Tetragonal Ca2Mn2SbAsH2 from first principles

Ca2Mn2SbAsH2 was derived from CaMnAsH (P4/nmm; itself a constructed crystal) by making a 1 + 1 superlattice of As and Sb (100) planes (on the ordered crystal's own axes).

How was it computed?
PBEsol: plane-wave DFT (VASP), gave the structure
SevenNet-l3i5: machine-learned potential, relaxed for itself
r2SCAN: meta-GGA DFT (VASP), at the PBEsol geometry

Computing times, on virtual CPUs of a shared Intel Xeon server
Method | k-points | One run
PBEsol (VASP) | 10×10×5 | not given
r2SCAN (VASP) | 10×10×5 | not given
SCAN+rVV10 (VASP) | 10×10×5 | not given
SevenNet-l3i5 | n/a | under 1 s on 1 CPU
PBEsol+DMFT (w2dynamics) | 10×10×4 | 7.2 min on 8 CPUs
One run is the wall time to compute the 8-atom cell from scratch, at fixed geometry with those k-points, plus any analysis of its bands, orbitals and charges, which differs between methods. DMFT's k-points and times are for primitive cells, which can have fewer atoms, and one run covers its bands and all the iterations of its loop.

The formation energy's elemental references include antiferromagnetic fcc Mn. The density of states is a broadened average over interpolated bands, and can be 20% or more from the value at the Fermi level itself. Bulk Ca2Mn2SbAsH2 (1 + 1 superlattice) was computed with parallel spins. At its relaxed geometry under PBEsol, the lower of two antiparallel starts ends about 35 meV per magnetic atom lower, so the moment, gap and stability given are not the ground state's.

Where are the atoms?
The crystal is tetragonal, P4mm (No. 99), with a = 3.874 Å, c = 8.344 Å. Its sites are H 2c (0, 1/2, 0.492); Ca 1a (0, 0, 0.350), 1b (1/2, 1/2, 0.629); Mn 2c (0, 1/2, 0.017); Sb 1a (0, 0, 0.817); As 1b (1/2, 1/2, 0.185).

What does the calculation predict?
Method | Formation energy (eV/atom) | Spin moment per atom (μB) | Volume per atom (Å³) | Density of states within 0.4 eV of E_F (states/eV per atom)
PBEsol | −0.536 | 0.46 | 15.65 | 0.42
SevenNet-l3i5 | −0.348 | n/a | 18.55 | n/a
r2SCAN | n/a | 0.77 | n/a | 0.50

It has no band gap in PBEsol, and the states at the Fermi level are mainly Mn d. OFR2 in the program VASP has no result, as it failed a test of convergence. Dynamical mean-field theory (PBEsol+DMFT in w2dynamics; U = 6 eV and J = 0.76 eV on Mn d; a static U of 2 eV on As p and 2 eV on Sb p) describes the paramagnet at 600 K. Such results depend on U and J, and some true Mott insulators stay metals. The paramagnet is a bad metal, in which d electrons of Mn scatter too strongly to form quasiparticles, so it has no mass enhancement. It has unscreened d moments of up to 2.6 μB.

What is known of its stability?
At 0 K, SevenNet-l3i5 finds almost no stiffness against one strain.